Relaxed surfaces of Sc2PtAl (Fm-3m)

Miller indices refer to the conventional cell with roughly a = 6.6 Å. A slab's termination, or an adsorbate's site, needn't be the most stable one. Unless it was free, the lattice is the bulk crystal's, which may come from another functional.

A (110) slab (7 Al, 7 Pt and 14 Sc atoms), relaxed in r2SCAN with the first 12 atoms held:
28
Lattice="4.7154 0 0 0 6.6686 0 0 0 29.0463" pbc="T T F"
Pt 0 0 12.165
Sc 2.358 1.667 12.165
Al 0 3.334 12.165
Sc 2.358 5.001 12.165
Al 2.358 0 14.523
Sc 0 1.667 14.523
Pt 2.358 3.334 14.523
Sc 0 5.001 14.523
Pt 0 0 16.881
Sc 2.358 1.667 16.881
Al 0 3.334 16.881
Sc 2.358 5.001 16.881
Sc 2.358 1.573 7.303
Sc 2.358 5.095 7.303
Al 0 3.334 7.363
Pt 0 0 7.806
Pt 2.358 3.334 9.318
Al 2.358 0 9.681
Sc 0 1.713 9.804
Sc 0 4.956 9.804
Sc 0 1.713 19.242
Sc 0 4.956 19.242
Al 2.358 0 19.366
Pt 2.358 3.334 19.729
Pt 0 0 21.24
Sc 2.358 1.573 21.743
Al 0 3.334 21.684
Sc 2.358 5.095 21.743

A (111) slab (4 Al, 4 Pt and 8 Sc atoms), relaxed in r2SCAN with the first 6 atoms held:
16
Lattice="4.7154 0 0 -2.3577 4.0837 0 0 0 29.338" pbc="T T F"
Al 2.358 1.361 12.263
Sc 0 0 13.225
Pt 0 2.722 14.188
Sc 2.358 1.361 15.15
Al 0 0 16.113
Sc 0 2.722 17.075
Sc 0 0 7.643
Al 0 2.722 8.186
Sc 2.358 1.361 9.336
Pt 0 0 10.499
Sc 0 2.722 11.248
Pt 2.358 1.361 17.856
Sc 0 0 18.946
Sc 2.358 1.361 20.722
Pt 0 0 21.439
Al 0 2.722 21.718

A (331) slab (14 Al, 14 Pt and 28 Sc atoms), relaxed in r2SCAN with the first 22 atoms held:
56
Lattice="9.4309 0 0 2.3577 10.277 0 0 0 25.6092" pbc="T T F"
Sc 2.358 9.195 10.892
Sc 7.073 9.195 10.892
Pt 4.715 7.573 11.275
Pt 9.431 7.573 11.275
Sc 2.358 5.95 11.657
Sc 7.073 5.95 11.657
Al 4.715 4.327 12.04
Al 9.431 4.327 12.04
Sc 2.358 2.704 12.422
Sc 7.073 2.704 12.422
Pt 4.715 1.082 12.805
Pt 9.431 1.082 12.805
Sc 4.715 9.736 13.187
Sc 9.431 9.736 13.187
Al 2.358 8.113 13.57
Al 7.073 8.113 13.57
Sc 4.715 6.491 13.952
Sc 9.431 6.491 13.952
Pt 2.358 4.868 14.334
Pt 7.073 4.868 14.334
Sc 4.715 3.245 14.717
Sc 9.431 3.245 14.717
Al 7.081 4.854 7.827
Sc 2.37 1.742 7.932
Sc 7.066 1.749 7.876
Sc 4.708 8.825 8.397
Sc 9.449 8.854 8.459
Pt 0.036 0.127 8.573
Pt 4.687 0.118 8.566
Al 2.364 7.232 8.693
Al 7.079 7.204 8.752
Sc 4.58 5.479 9.323
Sc 9.567 5.492 9.34
Pt 7.073 3.526 9.969
Pt 2.361 3.744 9.998
Sc 4.684 2.234 10.097
Sc 9.464 2.238 10.092
Al 2.358 0.528 10.436
Al 7.072 0.62 10.436
Al 7.074 1.544 15.173
Al 2.357 1.636 15.173
Sc 2.39 10.207 15.512
Sc 7.04 10.202 15.518
Pt 4.712 8.696 15.611
Pt 9.431 8.915 15.64
Sc 6.937 6.949 16.269
Sc 2.493 6.962 16.286
Al 4.71 5.209 16.916
Al 9.425 5.236 16.857
Pt 4.679 2.037 17.036
Pt 9.459 2.046 17.043
Sc 2.366 3.615 17.213
Sc 7.055 3.587 17.151
Sc 2.345 0.422 17.678
Sc 7.08 0.415 17.733
Al 9.423 7.586 17.782

A (311) slab (14 Al, 14 Pt and 28 Sc atoms), relaxed in r2SCAN with the first 22 atoms held:
56
Lattice="8.1674 0 0 2.7225 9.0294 0 0 0 28.9747" pbc="T T F"
Sc 8.167 2.463 11.974
Sc 9.529 6.977 11.974
Pt 5.445 3.283 12.477
Pt 6.806 7.798 12.477
Sc 2.722 4.104 12.979
Sc 4.084 8.619 12.979
Al 6.806 0.41 13.482
Al 8.167 4.925 13.482
Sc 4.084 1.231 13.985
Sc 5.445 5.746 13.985
Pt 1.361 2.052 14.487
Pt 2.722 6.567 14.487
Sc 6.806 2.873 14.99
Sc 8.167 7.388 14.99
Al 4.084 3.694 15.493
Al 5.445 8.209 15.493
Sc 0 0 15.995
Sc 1.361 4.515 15.995
Pt 5.445 0.821 16.498
Pt 6.806 5.336 16.498
Sc 2.722 1.642 17.001
Sc 4.084 6.156 17.001
Al 5.241 3.347 7.468
Sc 6.658 0.654 7.789
Sc 7.736 4.976 7.805
Pt 4.191 1.338 8.813
Sc 1.508 2.285 8.778
Pt 5.336 5.667 8.871
Al 7.885 7.578 8.903
Sc 2.51 6.561 9.025
Al 6.878 2.866 9.527
Sc 5.205 8.302 9.696
Pt 8.144 0.41 9.952
Sc 4.052 3.716 10.059
Pt 1.42 4.371 10.618
Sc 6.956 5.502 10.911
Sc 5.477 0.702 10.965
Al 2.684 1.602 11.332
Al 4.169 6.208 11.386
Al 8.205 2.502 17.643
Al 9.443 6.926 17.589
Sc 5.412 3.402 18.01
Sc 6.656 7.631 18.064
Pt 4.025 8.762 18.357
Sc 6.838 0.388 18.916
Pt 2.746 3.695 19.022
Sc 8.407 4.832 19.278
Al 4.012 1.238 19.448
Sc 2.935 6.573 19.95
Al 5.727 5.556 20.072
Pt 8.276 7.467 20.104
Sc 1.214 1.82 20.196
Pt 6.699 2.766 20.162
Sc 4.232 3.45 21.186
Sc 5.876 8.158 21.169
Al 5.648 0.757 21.506
